Relaxed structures: P3121 BeF2(10-10) on P42/mnm GeO2(101)

1 cell of BeF2(10-10) on 1 of GeO2(101), with [1-210] along [010]; the film is strained by +3.2% and −4.6% in the plane and +0.4% along its normal. The learned potential PET-MAD placed the film on the substrate, for up to three pairs of terminations. DFT then relaxed up to 6 Å on each side of the interface, with the rest of the substrate held and the rest of the film rigid, and the same atoms of each slab alone.

The interface (15 Be, 30 F, 16 Ge and 32 O atoms), relaxed in r2SCAN+rVV10:
93
Lattice="4.3996 0 0 0 5.2558 0 0 0 53.76" pbc="T T F"
O 0.731 1.678 7.407
O 1.466 4.305 7.409
Ge 0.379 0.202 8.28
Ge 1.815 2.829 8.28
O 2.976 1.628 8.963
O 3.619 4.257 8.969
O 0.921 0.387 10.005
O 1.278 3.014 10.005
Ge 2.243 1.548 10.692
Ge 4.356 4.176 10.694
O 3.079 0.058 11.442
O 3.519 2.686 11.443
O 1.348 1.473 12.363
O 0.853 4.1 12.362
Ge 0 2.609 13.103
Ge 2.2 5.237 13.103
O 3.544 1.106 13.838
O 3.055 3.734 13.838
O 0.856 2.539 14.775
O 1.344 5.167 14.775
Ge 0 1.036 15.51
Ge 2.2 3.664 15.51
O 3.055 2.161 16.245
O 3.544 4.789 16.245
O 0.856 0.966 17.181
O 1.344 3.594 17.181
Ge 2.2 2.091 17.917
Ge 0 4.719 17.917
O 3.055 0.588 18.652
O 3.544 3.216 18.652
O 1.344 2.021 19.588
O 0.856 4.649 19.588
Ge 2.2 0.518 20.324
Ge 0 3.146 20.324
O 3.556 1.637 21.052
O 3.041 4.273 21.057
O 1.345 0.46 21.997
O 0.854 3.082 21.996
Ge 0.015 1.566 22.726
Ge 2.169 4.221 22.741
O 3.549 0.051 23.436
O 3.062 2.711 23.394
O 0.842 1.502 24.418
O 1.326 4.107 24.469
Ge 2.306 2.53 25.026
Ge 4.269 5.243 25.174
O 3.032 1.136 25.816
O 3.496 3.732 25.924
F 0.756 0.293 26.848
F 1.604 2.759 27.161
Be 3.115 3.42 27.433
Be 0.759 1.54 27.806
F 3.848 2.259 28.16
F 3.08 4.612 28.393
F 1.366 1.049 29.126
Be 2.263 5.132 29.594
F 1.421 3.93 30.095
F 3.172 0.446 30.706
F 3.854 2.856 31.252
Be 0.891 3.37 31.435
Be 3.092 1.597 31.748
F 1.656 2.117 31.942
F 0.978 4.537 32.453
F 3.624 1.028 33.08
Be 0.104 5.112 33.589
F 3.629 3.938 34.099
F 0.974 0.438 34.725
F 1.682 2.833 35.235
Be 3.106 3.376 35.438
Be 0.904 1.596 35.757
F 3.881 2.139 35.962
F 3.178 4.537 36.466
F 1.425 1.028 37.093
Be 2.304 5.112 37.602
F 1.429 3.938 38.112
F 3.174 0.438 38.738
F 3.882 2.833 39.248
Be 0.906 3.376 39.451
Be 3.104 1.596 39.77
F 1.682 2.139 39.975
F 0.978 4.537 40.479
F 3.633 1.037 41.107
Be 0.12 5.128 41.62
F 3.647 3.975 42.178
F 1.016 0.452 42.741
F 1.679 2.858 43.24
Be 3.114 3.353 43.482
Be 0.926 1.619 43.768
F 3.886 2.104 43.947
F 3.103 4.461 44.574
F 1.48 1.054 45.098
Be 1.954 4.918 45.466
F 1.275 4.053 46.335

The strained slab of P3121 BeF2(10-10) alone (15 Be and 30 F atoms), relaxed in r2SCAN+rVV10:
45
Lattice="4.3996 0 0 0 5.2558 0 0 0 33.6" pbc="T T F"
F 0.938 0.25 7.021
F 1.737 2.725 7.411
Be 0.938 1.396 7.876
Be 2.992 3.18 8.019
F 3.949 2.083 8.238
F 3.179 4.467 8.743
F 1.511 1.071 9.334
Be 2.308 5.14 9.863
F 1.427 3.962 10.384
F 3.206 0.433 11.001
F 3.872 2.846 11.523
Be 0.904 3.379 11.715
Be 3.108 1.59 12.031
F 1.674 2.123 12.213
F 0.974 4.535 12.749
F 3.621 1.026 13.376
Be 0.1 5.111 13.886
F 3.625 3.936 14.396
F 0.97 0.437 15.022
F 1.678 2.831 15.532
Be 3.103 3.374 15.734
Be 0.901 1.595 16.053
F 3.878 2.138 16.259
F 3.174 4.535 16.762
F 1.421 1.026 17.389
Be 2.3 5.111 17.898
F 1.425 3.936 18.409
F 3.17 0.437 19.035
F 3.878 2.831 19.544
Be 0.903 3.374 19.747
Be 3.1 1.595 20.067
F 1.678 2.138 20.272
F 0.974 4.535 20.775
F 3.629 1.035 21.403
Be 0.116 5.127 21.916
F 3.643 3.973 22.474
F 1.013 0.45 23.038
F 1.675 2.856 23.536
Be 3.11 3.352 23.779
Be 0.922 1.617 24.064
F 3.882 2.103 24.243
F 3.099 4.459 24.871
F 1.476 1.052 25.394
Be 1.95 4.917 25.762
F 1.271 4.052 26.632

The interface (15 Be, 30 F, 16 Ge and 32 O atoms), relaxed in r2SCAN+rVV10:
93
Lattice="4.3996 0 0 0 5.2558 0 0 0 51.84" pbc="T T F"
O 0.731 1.678 6.606
O 1.466 4.305 6.607
Ge 0.379 0.202 7.479
Ge 1.815 2.829 7.479
O 2.976 1.628 8.162
O 3.619 4.257 8.167
O 0.921 0.387 9.204
O 1.278 3.014 9.203
Ge 2.243 1.548 9.891
Ge 4.356 4.176 9.893
O 3.079 0.058 10.641
O 3.519 2.686 10.642
O 1.348 1.473 11.561
O 0.853 4.1 11.561
Ge 0 2.609 12.302
Ge 2.2 5.237 12.302
O 3.544 1.106 13.037
O 3.055 3.734 13.037
O 0.856 2.539 13.973
O 1.344 5.167 13.973
Ge 0 1.036 14.709
Ge 2.2 3.664 14.709
O 3.055 2.161 15.444
O 3.544 4.789 15.444
O 0.856 0.966 16.38
O 1.344 3.594 16.38
Ge 2.2 2.091 17.116
Ge 0 4.719 17.116
O 3.055 0.588 17.851
O 3.544 3.216 17.851
O 1.344 2.021 18.787
O 0.856 4.649 18.787
Ge 2.2 0.518 19.523
Ge 0 3.146 19.523
O 3.553 1.64 20.258
O 3.045 4.279 20.26
O 1.335 0.46 21.198
O 0.856 3.079 21.188
Ge 0.023 1.573 21.944
Ge 2.168 4.222 21.922
O 3.055 2.703 22.588
O 3.516 0.091 22.66
O 1.29 4.098 23.593
O 0.832 1.507 23.678
Ge 2.341 2.63 24.243
Ge 4.275 5.174 24.363
O 3.012 1.171 25.102
O 3.427 3.77 25.089
F 0.881 5.217 25.957
Be 2.131 0.825 26.363
F 1.454 2.2 26.802
F 2.91 0.197 27.513
F 3.785 3.102 28.02
Be 0.819 2.594 28.171
Be 2.979 4.314 28.551
F 1.576 3.762 28.838
F 0.885 1.338 29.084
F 3.549 4.912 29.854
Be 0.064 0.825 30.29
F 3.633 2.036 30.797
F 0.969 0.279 31.418
F 1.677 3.14 31.928
Be 3.101 2.597 32.131
Be 0.899 4.377 32.45
F 3.876 3.834 32.655
F 3.173 1.436 33.159
F 1.419 4.945 33.786
Be 2.299 0.861 34.295
F 1.424 2.035 34.805
F 3.169 0.279 35.431
F 3.877 3.14 35.941
Be 0.901 2.597 36.144
Be 3.099 4.377 36.463
F 1.677 3.834 36.668
F 0.973 1.436 37.172
F 3.619 4.945 37.799
Be 0.099 0.861 38.308
F 3.623 2.035 38.818
F 0.969 0.279 39.444
F 1.677 3.14 39.954
Be 3.104 2.596 40.16
Be 0.901 4.379 40.473
F 3.875 3.839 40.684
F 3.188 1.444 41.197
F 1.42 4.956 41.808
Be 2.29 0.882 42.328
F 1.471 2.05 42.865
F 3.186 0.206 43.428
F 3.916 3.054 44.009
Be 2.978 4.182 44.153
Be 0.934 2.406 44.327
F 1.701 3.762 44.746
F 1.014 1.29 45.221

The strained slab of P3121 BeF2(10-10) alone (15 Be and 30 F atoms), relaxed in r2SCAN+rVV10:
45
Lattice="4.3996 0 0 0 5.2558 0 0 0 33.6" pbc="T T F"
F 1.124 4.962 7.15
Be 1.884 0.643 7.863
F 1.468 2.07 8.152
F 3.073 0.23 8.721
F 3.855 3.108 9.321
Be 0.899 2.627 9.478
Be 3.088 4.359 9.792
F 1.654 3.854 10.036
F 0.989 1.439 10.493
F 3.625 4.968 11.103
Be 0.109 0.87 11.632
F 3.638 2.045 12.154
F 0.968 0.281 12.777
F 1.676 3.142 13.287
Be 3.1 2.599 13.489
Be 0.898 4.379 13.809
F 3.875 3.836 14.014
F 3.172 1.438 14.517
F 1.418 4.947 15.144
Be 2.297 0.863 15.653
F 1.423 2.038 16.164
F 3.167 0.281 16.79
F 3.876 3.142 17.299
Be 0.9 2.599 17.502
Be 3.098 4.379 17.821
F 1.675 3.836 18.027
F 0.972 1.438 18.53
F 3.618 4.947 19.157
Be 0.098 0.863 19.666
F 3.622 2.038 20.177
F 0.968 0.281 20.803
F 1.676 3.142 21.312
Be 3.103 2.599 21.519
Be 0.9 4.381 21.831
F 3.874 3.842 22.043
F 3.187 1.447 22.556
F 1.418 4.959 23.166
Be 2.289 0.885 23.686
F 1.469 2.052 24.223
F 3.185 0.209 24.786
F 3.915 3.057 25.367
Be 2.977 4.184 25.512
Be 0.933 2.408 25.685
F 1.7 3.765 26.105
F 1.013 1.293 26.58
